Relaxed structures: I4/mcm Ta2Ni(211) on Fm-3m CaF2(111)

2 cells of Ta2Ni(211) on 6 of CaF2(111), with [01-1] along [10-1]; the film is strained by +1.9% and −2.1% in the plane and +0.2% along its normal. The learned potential PET-MAD placed the film on the substrate, for up to three pairs of terminations. DFT then relaxed up to 6 Å on each side of the interface, with the rest of the substrate held and the rest of the film rigid, and the same atoms of each slab alone.

The interface (36 Ca, 72 F, 20 Ni and 40 Ta atoms), relaxed in r2SCAN+rVV10:
168
Lattice="-7.6747 0 0 1.9187 -9.9698 0 0 0 43.2" pbc="T T F"
F -5.752 -9.968 6.686
F -1.914 -9.968 6.686
F -3.833 -6.644 6.686
F 0.004 -6.644 6.686
F -5.752 -3.321 6.686
F -1.914 -3.321 6.686
Ca -3.835 -8.864 7.495
Ca 0.002 -8.864 7.495
Ca -5.754 -5.54 7.495
Ca -1.917 -5.54 7.495
Ca -3.835 -2.217 7.495
Ca 0.002 -2.217 7.495
F -5.752 -7.754 8.286
F -1.914 -7.754 8.286
F -3.833 -4.431 8.286
F 0.004 -4.431 8.286
F -5.752 -1.108 8.286
F -1.914 -1.108 8.286
F -3.837 -8.863 9.828
F 0 -8.863 9.828
F -5.756 -5.539 9.828
F -1.918 -5.539 9.828
F -3.837 -2.216 9.828
F 0 -2.216 9.828
Ca -5.76 -7.755 10.612
Ca -1.922 -7.755 10.612
Ca -3.841 -4.432 10.612
Ca -0.004 -4.432 10.612
Ca -5.76 -1.108 10.612
Ca -1.922 -1.108 10.612
F -3.837 -6.648 11.4
F 0 -6.648 11.4
F -5.756 -3.325 11.4
F -1.919 -3.325 11.4
F -3.837 -0.002 11.4
F 0 -0.002 11.4
F -5.756 -7.754 12.972
F -1.919 -7.754 12.972
F -3.837 -4.431 12.972
F 0 -4.431 12.972
F -5.756 -1.108 12.972
F -1.919 -1.108 12.972
Ca -3.837 -6.646 13.755
Ca 0 -6.646 13.755
Ca -5.756 -3.323 13.755
Ca -1.919 -3.323 13.755
Ca -3.837 0 13.755
Ca 0 0 13.755
F -3.837 -8.862 14.538
F 0 -8.862 14.538
F -5.756 -5.539 14.538
F -1.919 -5.539 14.538
F -3.837 -2.216 14.538
F 0 -2.216 14.538
F -3.837 -6.646 16.105
F 0 -6.646 16.105
F -5.756 -3.323 16.105
F -1.919 -3.323 16.105
F -3.837 0 16.105
F 0 0 16.105
Ca -3.837 -8.862 16.888
Ca 0 -8.862 16.888
Ca -5.756 -5.539 16.888
Ca -1.919 -5.539 16.888
Ca -3.837 -2.216 16.888
Ca 0 -2.216 16.888
F -5.756 -7.754 17.671
F -1.919 -7.754 17.671
F -3.837 -4.431 17.671
F 0 -4.431 17.671
F -5.756 -1.108 17.671
F -1.919 -1.108 17.671
F -3.863 -8.866 19.233
F 0.002 -8.86 19.227
F -1.909 -5.553 19.216
F -5.773 -5.525 19.23
F -3.84 -2.235 19.246
F 0.031 -2.216 19.237
Ca -1.942 -7.765 19.996
Ca -5.791 -7.742 20.013
Ca 0.015 -4.451 20.029
Ca -3.804 -4.421 20.014
Ca -5.753 -1.108 20.006
Ca -1.909 -1.132 20.033
F -3.887 -6.613 20.735
F -3.832 -0.008 20.747
F 1.915 -9.948 20.82
F -0.05 -6.648 20.833
F -1.824 -3.382 20.786
F -5.767 -3.349 20.884
F -2.149 -7.756 22.288
F -3.667 -4.41 22.31
F -1.996 -1.315 22.313
F -5.714 -1.082 22.328
F -5.729 -7.577 22.391
F 0.047 -4.541 22.556
Ca -1.896 -9.968 23.088
Ca 1.89 -9.954 23.126
F -0.023 -8.903 23.054
Ca -3.925 -6.612 23.069
Ca -0.13 -6.764 23.175
Ca -5.775 -3.176 23.203
Ca -1.85 -3.344 23.269
F -0.015 -2.118 23.865
F -3.798 -9.068 24.09
F -3.78 -2.16 24.052
F -2.108 -6.074 24.194
F -4.927 -4.939 24.329
Ni 1.372 -8.776 25.927
Ni 0.322 -3.902 25.983
Ta -2.265 -6.746 26.209
Ta -3.451 -1.887 26.158
Ta -3.857 -9.511 26.276
Ta -4.884 -4.654 26.41
Ta -0.535 -1.385 26.419
Ta 0.518 -6.398 26.659
Ta -0.973 -9.102 26.817
Ni -4.753 -7.2 26.888
Ni -5.84 -2.217 26.869
Ta -1.982 -4.034 26.977
Ni -4.396 -0.708 28.214
Ni -3.406 -5.713 28.271
Ta 1.375 -8.839 28.455
Ta 0.429 -3.847 28.477
Ta -1.977 -1.61 28.773
Ta -3.367 -8.301 28.876
Ta -1.023 -6.625 28.862
Ta -4.337 -3.274 28.898
Ta -5.724 -6.085 29.224
Ta -6.705 -1.094 29.173
Ni -0.989 -9.203 29.431
Ni -1.956 -4.193 29.48
Ni -0.501 -2.703 30.648
Ni 0.466 -7.709 30.659
Ta -3.402 -5.811 30.887
Ta -4.381 -0.819 30.859
Ta -4.859 -8.589 31.2
Ta -5.818 -3.604 31.2
Ta -0.455 -5.286 31.302
Ta -1.415 -0.301 31.302
Ta -1.9 -8.044 31.63
Ta -2.859 -3.059 31.63
Ni -5.772 -6.174 31.832
Ni -6.731 -1.189 31.832
Ni -3.355 -9.655 33.029
Ni -4.314 -4.67 33.029
Ta 0.472 -7.811 33.27
Ta -0.487 -2.826 33.27
Ta -1.934 -5.583 33.594
Ta -2.894 -0.599 33.594
Ta -4.279 -7.246 33.655
Ta -5.238 -2.261 33.655
Ta -6.674 -5.061 34.029
Ta -7.633 -0.077 34.029
Ni -1.881 -8.131 34.204
Ni -2.84 -3.147 34.204
Ni -0.432 -6.714 35.547
Ni -1.391 -1.729 35.547
Ta -3.354 -9.722 35.55
Ta -4.313 -4.737 35.55
Ta -0.375 -9.278 35.924
Ta -5.709 -7.521 35.88
Ta -1.334 -4.293 35.924
Ta -6.668 -2.537 35.88
Ta -2.842 -6.962 36.201
Ta -3.801 -1.977 36.201
Ni -6.602 -5.062 36.576
Ni -7.561 -0.077 36.576

The strained slab of I4/mcm Ta2Ni(211) alone (20 Ni and 40 Ta atoms), relaxed in r2SCAN+rVV10:
60
Lattice="-7.6747 0 0 1.9187 -9.9698 0 0 0 24" pbc="T T F"
Ni 1.367 -8.876 6.663
Ni 0.408 -3.891 6.662
Ta -2.39 -6.942 7.024
Ta -3.35 -1.957 7.024
Ta 0.448 -6.442 7.24
Ta -0.511 -1.457 7.24
Ta -3.946 -9.661 7.259
Ta -4.905 -4.676 7.259
Ta -0.97 -9.178 7.617
Ni -4.836 -7.243 7.633
Ta -1.929 -4.193 7.617
Ni -5.796 -2.258 7.633
Ni -3.394 -5.797 9.009
Ni -4.353 -0.812 9.009
Ta 1.395 -8.904 9.184
Ta 0.436 -3.919 9.184
Ta -0.986 -6.699 9.56
Ta -1.945 -1.714 9.56
Ta -3.354 -8.371 9.651
Ta -4.313 -3.386 9.651
Ta -5.735 -6.155 9.958
Ta -6.694 -1.17 9.958
Ni -0.963 -9.274 10.198
Ni -1.923 -4.29 10.198
Ni 0.484 -7.783 11.397
Ni -0.475 -2.798 11.397
Ta -3.391 -5.886 11.62
Ta -4.35 -0.902 11.62
Ta -4.837 -8.672 11.949
Ta -5.796 -3.687 11.949
Ta -0.433 -5.369 12.05
Ta -1.393 -0.385 12.05
Ta -1.878 -8.127 12.378
Ta -2.838 -3.142 12.378
Ni -5.75 -6.257 12.58
Ni -6.71 -1.272 12.58
Ni -3.333 -9.738 13.777
Ni -4.293 -4.753 13.777
Ta 0.494 -7.894 14.019
Ta -0.465 -2.909 14.019
Ta -1.913 -5.667 14.342
Ta -2.872 -0.682 14.342
Ta -4.257 -7.329 14.404
Ta -5.216 -2.345 14.404
Ta -6.652 -5.145 14.778
Ta -7.611 -0.16 14.778
Ni -1.859 -8.214 14.953
Ni -2.818 -3.23 14.953
Ta -3.332 -9.805 16.299
Ni -0.41 -6.797 16.296
Ta -4.292 -4.82 16.299
Ni -1.369 -1.812 16.296
Ta -5.687 -7.604 16.629
Ta -6.647 -2.62 16.629
Ta -0.353 -9.361 16.672
Ta -1.313 -4.376 16.672
Ta -2.82 -7.045 16.949
Ta -3.779 -2.06 16.949
Ni -6.58 -5.145 17.324
Ni -7.539 -0.16 17.324

The interface (36 Ca, 72 F, 20 Ni and 40 Ta atoms), relaxed in r2SCAN+rVV10:
168
Lattice="-7.6747 0 0 1.9187 -9.9698 0 0 0 44.8" pbc="T T F"
F -5.752 -9.968 7.129
F -1.914 -9.968 7.129
F -3.833 -6.644 7.129
F 0.004 -6.644 7.129
F -5.752 -3.321 7.129
F -1.914 -3.321 7.129
Ca -3.835 -8.864 7.938
Ca 0.002 -8.864 7.938
Ca -5.754 -5.54 7.938
Ca -1.917 -5.54 7.938
Ca -3.835 -2.217 7.938
Ca 0.002 -2.217 7.938
F -5.752 -7.754 8.728
F -1.914 -7.754 8.728
F -3.833 -4.431 8.728
F 0.004 -4.431 8.728
F -5.752 -1.108 8.728
F -1.914 -1.108 8.728
F -3.837 -8.863 10.271
F 0 -8.863 10.271
F -5.756 -5.539 10.271
F -1.918 -5.539 10.271
F -3.837 -2.216 10.271
F 0 -2.216 10.271
Ca -5.76 -7.755 11.055
Ca -1.922 -7.755 11.055
Ca -3.841 -4.432 11.055
Ca -0.004 -4.432 11.055
Ca -5.76 -1.108 11.055
Ca -1.922 -1.108 11.055
F -3.837 -6.648 11.843
F 0 -6.648 11.843
F -5.756 -3.325 11.843
F -1.919 -3.325 11.843
F -3.837 -0.002 11.843
F 0 -0.002 11.843
F -5.756 -7.754 13.414
F -1.919 -7.754 13.414
F -3.837 -4.431 13.414
F 0 -4.431 13.414
F -5.756 -1.108 13.414
F -1.919 -1.108 13.414
Ca -3.837 -6.646 14.197
Ca 0 -6.646 14.197
Ca -5.756 -3.323 14.197
Ca -1.919 -3.323 14.197
Ca -3.837 0 14.197
Ca 0 0 14.197
F -3.837 -8.862 14.981
F 0 -8.862 14.981
F -5.756 -5.539 14.981
F -1.919 -5.539 14.981
F -3.837 -2.216 14.981
F 0 -2.216 14.981
F -3.837 -6.646 16.547
F 0 -6.646 16.547
F -5.756 -3.323 16.547
F -1.919 -3.323 16.547
F -3.837 0 16.547
F 0 0 16.547
Ca -3.837 -8.862 17.331
Ca 0 -8.862 17.331
Ca -5.756 -5.539 17.331
Ca -1.919 -5.539 17.331
Ca -3.837 -2.216 17.331
Ca 0 -2.216 17.331
F -5.756 -7.754 18.114
F -1.919 -7.754 18.114
F -3.837 -4.431 18.114
F 0 -4.431 18.114
F -5.756 -1.108 18.114
F -1.919 -1.108 18.114
F -0.005 -8.851 19.68
F -3.838 -8.843 19.678
F -5.747 -5.554 19.69
F -1.908 -5.562 19.679
F -3.83 -2.201 19.668
F 0.01 -2.209 19.677
Ca -5.741 -1.09 20.428
Ca -1.936 -1.093 20.434
Ca -1.922 -7.752 20.508
Ca -5.749 -7.741 20.481
Ca -3.815 -4.447 20.458
Ca 0.018 -4.447 20.451
F -5.757 -9.958 21.212
F -5.71 -3.3 21.2
F -1.896 -3.337 21.18
F -1.94 -9.931 21.276
F -0.013 -6.688 21.3
F -3.818 -6.65 21.306
F 0.099 -4.422 22.734
F -1.976 -1.148 22.725
F -3.784 -4.434 22.795
F -5.751 -1.095 22.774
F -5.718 -7.719 22.857
F -1.968 -7.749 22.993
Ca -5.757 -3.266 23.514
Ca -1.857 -3.264 23.497
Ca -0.03 -0.071 23.503
Ca 0.083 -6.734 23.694
Ca -3.824 -6.561 23.738
Ca -3.965 -0.026 23.71
F -0.022 -9.122 24.267
F -1.635 -5.369 24.314
F 0.036 -2.209 24.319
F -5.683 -5.353 24.426
F -3.821 -2.306 24.38
F -4.056 -8.918 24.504
Ta 0.095 -9.7 26.374
Ta -1.06 -4.95 26.374
Ta -5.712 -4.774 26.574
Ta -3.526 -2.653 26.556
Ta -4.637 -9.433 26.688
Ta -2.391 -7.651 26.83
Ta -0.525 -2.05 26.799
Ni -3.388 -5.261 27.102
Ni -4.235 -0.258 27.075
Ta 0.459 -7.09 27.187
Ni -1.949 -3.701 28.341
Ta -5.817 -1.918 28.413
Ni -0.953 -8.763 28.483
Ta -4.801 -6.906 28.535
Ta 1.458 -9.684 28.946
Ta 0.47 -4.642 28.922
Ta -2.839 -1.361 29.037
Ta -1.883 -6.275 29.099
Ta -4.288 -4.099 29.321
Ta -3.324 -9.159 29.372
Ni -0.457 -2.261 29.52
Ni 0.5 -7.254 29.653
Ni -5.736 -5.748 30.773
Ni -6.689 -0.8 30.77
Ta -0.982 -8.877 31.048
Ta -1.949 -3.858 30.982
Ta -3.407 -6.643 31.334
Ta -4.359 -1.681 31.315
Ta -5.682 -8.336 31.44
Ta -6.665 -3.345 31.42
Ta -0.425 -6.109 31.769
Ta -1.385 -1.125 31.769
Ni -3.339 -9.235 31.985
Ni -4.298 -4.25 31.985
Ni -1.877 -7.724 33.167
Ni -2.836 -2.739 33.167
Ta -5.737 -5.871 33.415
Ta -6.696 -0.886 33.415
Ta 0.499 -8.639 33.721
Ta -0.46 -3.654 33.721
Ta -2.812 -5.318 33.803
Ta -3.772 -0.333 33.803
Ta -4.243 -8.1 34.151
Ta -5.203 -3.115 34.151
Ni -0.41 -6.212 34.359
Ni -1.37 -1.227 34.359
Ni -5.665 -9.75 35.682
Ta -1.879 -7.84 35.712
Ni -6.625 -4.766 35.682
Ta -2.838 -2.855 35.712
Ta 1.116 -7.334 36.066
Ta -4.237 -5.552 36.089
Ta 0.156 -2.349 36.066
Ta -5.197 -0.567 36.089
Ta -1.338 -5.05 36.342
Ta -2.297 -0.065 36.342
Ni -4.218 -8.138 36.755
Ni -5.178 -3.153 36.755
Ni -2.67 -6.601 37.714
Ni -3.629 -1.616 37.714

The strained slab of I4/mcm Ta2Ni(211) alone (20 Ni and 40 Ta atoms), relaxed in r2SCAN+rVV10:
60
Lattice="-7.6747 0 0 1.9187 -9.9698 0 0 0 25.6" pbc="T T F"
Ta 0.17 -9.817 7.115
Ta -0.789 -4.832 7.115
Ta -4.6 -9.486 7.445
Ta -2.369 -7.57 7.405
Ta -5.559 -4.502 7.445
Ta -3.329 -2.585 7.405
Ta 0.589 -7.035 7.727
Ta -0.371 -2.051 7.727
Ni -3.22 -5.2 7.787
Ni -4.179 -0.215 7.787
Ni -0.88 -8.68 9.091
Ni -1.839 -3.696 9.091
Ta -4.728 -6.831 9.207
Ta -5.687 -1.846 9.207
Ta 1.531 -9.611 9.651
Ta 0.572 -4.626 9.651
Ta -1.792 -6.274 9.768
Ta -2.752 -1.289 9.768
Ta -3.22 -9.05 10.06
Ta -4.179 -4.066 10.06
Ni 0.593 -7.206 10.289
Ni -0.367 -2.221 10.289
Ni -5.637 -5.712 11.484
Ni -6.596 -0.728 11.484
Ta -0.882 -8.814 11.718
Ta -1.841 -3.829 11.718
Ta -3.308 -6.613 12.033
Ta -4.267 -1.628 12.033
Ta -5.599 -8.281 12.14
Ta -6.558 -3.296 12.14
Ta -0.324 -6.064 12.477
Ta -1.283 -1.079 12.477
Ni -3.237 -9.189 12.693
Ni -4.196 -4.204 12.693
Ni -1.775 -7.678 13.875
Ni -2.734 -2.693 13.875
Ta -5.635 -5.825 14.123
Ta -6.594 -0.84 14.123
Ta 0.601 -8.594 14.429
Ta -0.359 -3.609 14.429
Ta -2.71 -5.272 14.511
Ta -3.67 -0.288 14.511
Ta -4.141 -8.054 14.859
Ta -5.101 -3.069 14.859
Ni -0.308 -6.166 15.067
Ni -1.268 -1.181 15.067
Ni -5.564 -9.705 16.39
Ta -1.777 -7.794 16.42
Ni -6.523 -4.72 16.39
Ta -2.736 -2.809 16.42
Ta 1.218 -7.288 16.773
Ta -4.136 -5.506 16.797
Ta 0.258 -2.303 16.773
Ta -5.095 -0.521 16.797
Ta -1.236 -5.004 17.05
Ta -2.196 -0.019 17.05
Ni -4.116 -8.092 17.463
Ni -5.076 -3.107 17.463
Ni -2.568 -6.555 18.422
Ni -3.527 -1.57 18.422

The interface (36 Ca, 72 F, 20 Ni and 40 Ta atoms), relaxed in r2SCAN+rVV10:
168
Lattice="-7.6747 0 0 1.9187 -9.9698 0 0 0 43.2" pbc="T T F"
F -5.752 -9.968 6.657
F -1.914 -9.968 6.657
F -3.833 -6.644 6.657
F 0.004 -6.644 6.657
F -5.752 -3.321 6.657
F -1.914 -3.321 6.657
Ca -3.835 -8.864 7.465
Ca 0.002 -8.864 7.465
Ca -5.754 -5.54 7.465
Ca -1.917 -5.54 7.465
Ca -3.835 -2.217 7.465
Ca 0.002 -2.217 7.465
F -5.752 -7.754 8.256
F -1.914 -7.754 8.256
F -3.833 -4.431 8.256
F 0.004 -4.431 8.256
F -5.752 -1.108 8.256
F -1.914 -1.108 8.256
F -3.837 -8.863 9.798
F 0 -8.863 9.798
F -5.756 -5.539 9.798
F -1.918 -5.539 9.798
F -3.837 -2.216 9.798
F 0 -2.216 9.798
Ca -5.76 -7.755 10.582
Ca -1.922 -7.755 10.582
Ca -3.841 -4.432 10.582
Ca -0.004 -4.432 10.582
Ca -5.76 -1.108 10.582
Ca -1.922 -1.108 10.582
F -3.837 -6.648 11.37
F 0 -6.648 11.37
F -5.756 -3.325 11.37
F -1.919 -3.325 11.37
F -3.837 -0.002 11.37
F 0 -0.002 11.37
F -5.756 -7.754 12.942
F -1.919 -7.754 12.942
F -3.837 -4.431 12.942
F 0 -4.431 12.942
F -5.756 -1.108 12.942
F -1.919 -1.108 12.942
Ca -3.837 -6.646 13.725
Ca 0 -6.646 13.725
Ca -5.756 -3.323 13.725
Ca -1.919 -3.323 13.725
Ca -3.837 0 13.725
Ca 0 0 13.725
F -3.837 -8.862 14.508
F 0 -8.862 14.508
F -5.756 -5.539 14.508
F -1.919 -5.539 14.508
F -3.837 -2.216 14.508
F 0 -2.216 14.508
F -3.837 -6.646 16.075
F 0 -6.646 16.075
F -5.756 -3.323 16.075
F -1.919 -3.323 16.075
F -3.837 0 16.075
F 0 0 16.075
Ca -3.837 -8.862 16.858
Ca 0 -8.862 16.858
Ca -5.756 -5.539 16.858
Ca -1.919 -5.539 16.858
Ca -3.837 -2.216 16.858
Ca 0 -2.216 16.858
F -5.756 -7.754 17.642
F -1.919 -7.754 17.642
F -3.837 -4.431 17.642
F 0 -4.431 17.642
F -5.756 -1.108 17.642
F -1.919 -1.108 17.642
F -3.852 -8.842 19.22
F 0.007 -8.84 19.205
F -5.776 -5.552 19.208
F -1.892 -5.554 19.212
F -3.829 -2.206 19.178
F 0.003 -2.208 19.186
Ca -5.743 -7.753 19.996
Ca -1.941 -7.745 20.014
Ca -3.827 -4.388 19.985
Ca 0.017 -4.428 19.986
Ca -5.759 -1.115 19.951
Ca -1.922 -1.105 19.961
F -5.733 -3.295 20.734
F -1.888 -3.321 20.732
F -3.839 -0.008 20.706
F -3.861 -6.538 20.773
F -0.018 -0.016 20.78
F 0.006 -6.717 20.866
F -2.248 -7.905 22.344
F 0.102 -4.37 22.257
F -2.028 -1.168 22.289
F -5.724 -1.105 22.273
F -5.542 -7.827 22.395
F -3.823 -4.218 22.354
Ca -3.922 -0.026 23.03
Ca 0.18 -6.646 23.126
Ca -3.836 -6.483 23.108
Ca -1.837 -3.255 23.083
Ca -7.654 -0.056 23.088
Ca -5.777 -3.287 23.155
F -1.806 -5.537 23.325
F -0.041 -8.895 23.489
F -5.691 -5.471 23.736
F 0.022 -2.171 23.748
F -3.872 -2.125 24.221
F -3.871 -9.454 24.453
Ni -2.123 -0.026 25.219
Ni -1.448 -5.318 25.252
Ni 0.239 -3.712 26.21
Ni 1.278 -8.606 26.286
Ta -3.55 -1.875 26.37
Ta -3.984 -9.514 26.59
Ta -2.576 -6.842 26.746
Ta 0.273 -6.236 26.901
Ta -5.09 -4.553 26.891
Ta -0.642 -1.267 26.864
Ta -2.071 -4.002 27.248
Ni -5.933 -2.118 27.223
Ta -1.088 -9.086 27.268
Ni -4.974 -7.097 27.258
Ni -4.497 -0.671 28.537
Ni -3.558 -5.617 28.646
Ta 1.288 -8.746 28.828
Ta 0.277 -3.744 28.827
Ta -2.099 -1.544 29.145
Ta -3.487 -8.243 29.242
Ta -1.147 -6.542 29.214
Ta -4.467 -3.195 29.241
Ta -5.893 -5.997 29.58
Ta -6.819 -1.019 29.553
Ni -1.101 -9.139 29.82
Ni -2.08 -4.129 29.816
Ni 0.334 -7.619 31.018
Ni -0.626 -2.634 31.018
Ta -3.535 -5.753 31.24
Ta -4.494 -0.768 31.24
Ta -4.978 -8.515 31.563
Ta -5.937 -3.53 31.563
Ta -0.574 -5.213 31.664
Ta -1.534 -0.228 31.664
Ta -2.009 -7.959 31.959
Ta -2.969 -2.974 31.959
Ni -5.896 -6.092 32.204
Ni -6.855 -1.107 32.204
Ni -3.471 -9.577 33.389
Ni -4.43 -4.592 33.389
Ta 0.354 -7.738 33.615
Ta -0.605 -2.753 33.615
Ta -2.058 -5.506 33.946
Ta -3.017 -0.521 33.946
Ta -4.395 -7.167 34.009
Ta -5.354 -2.182 34.009
Ta 1.86 -9.943 34.454
Ni -2.004 -8.075 34.544
Ta 0.901 -4.958 34.454
Ni -2.963 -3.091 34.544
Ta -3.476 -9.657 35.921
Ni -0.555 -6.635 35.866
Ta -4.435 -4.672 35.921
Ni -1.514 -1.651 35.866
Ta -5.85 -7.389 36.192
Ta -6.809 -2.404 36.192
Ta -0.449 -9.226 36.251
Ta -1.408 -4.241 36.251
Ta -2.972 -6.903 36.534
Ta -3.931 -1.918 36.534

The strained slab of I4/mcm Ta2Ni(211) alone (20 Ni and 40 Ta atoms), relaxed in r2SCAN+rVV10:
60
Lattice="-7.6747 0 0 1.9187 -9.9698 0 0 0 25.6" pbc="T T F"
Ni -1.239 -5.116 7.092
Ni -2.198 -0.132 7.092
Ni 1.272 -8.585 8.117
Ni 0.313 -3.6 8.117
Ta -2.555 -6.712 8.518
Ta -3.515 -1.727 8.518
Ta 0.332 -6.171 8.744
Ta -0.627 -1.186 8.744
Ta -4.07 -9.413 8.75
Ta -5.029 -4.428 8.75
Ta -1.07 -8.928 9.105
Ni -4.959 -6.989 9.143
Ta -2.029 -3.943 9.105
Ni -5.919 -2.004 9.143
Ni -3.504 -5.541 10.51
Ni -4.463 -0.556 10.51
Ta 1.283 -8.638 10.714
Ta 0.323 -3.653 10.714
Ta -3.461 -8.119 11.142
Ta -1.104 -6.438 11.06
Ta -4.42 -3.134 11.142
Ta -2.063 -1.453 11.06
Ta -5.848 -5.894 11.461
Ta -6.807 -0.909 11.461
Ni -1.07 -9.026 11.698
Ni -2.03 -4.041 11.698
Ni 0.368 -7.52 12.907
Ni -0.591 -2.535 12.907
Ta -3.5 -5.655 13.129
Ta -4.459 -0.67 13.129
Ta -4.943 -8.417 13.451
Ta -5.902 -3.432 13.451
Ta -0.539 -5.114 13.553
Ta -1.499 -0.129 13.553
Ta -1.974 -7.861 13.848
Ta -2.934 -2.876 13.848
Ni -5.861 -5.994 14.093
Ni -6.82 -1.009 14.093
Ni -3.436 -9.478 15.278
Ni -4.395 -4.494 15.278
Ta 0.389 -7.639 15.504
Ta -0.57 -2.654 15.504
Ta -2.023 -5.407 15.834
Ta -2.982 -0.422 15.834
Ta -4.36 -7.069 15.898
Ta -5.319 -2.084 15.898
Ta 1.895 -9.844 16.343
Ta 0.936 -4.86 16.343
Ni -1.969 -7.977 16.433
Ni -2.928 -2.992 16.433
Ta -3.441 -9.558 17.81
Ni -0.52 -6.537 17.755
Ta -4.4 -4.573 17.81
Ni -1.479 -1.552 17.755
Ta -0.414 -9.127 18.139
Ta -5.815 -7.29 18.081
Ta -1.374 -4.142 18.139
Ta -6.774 -2.305 18.081
Ta -2.937 -6.804 18.423
Ta -3.896 -1.82 18.423
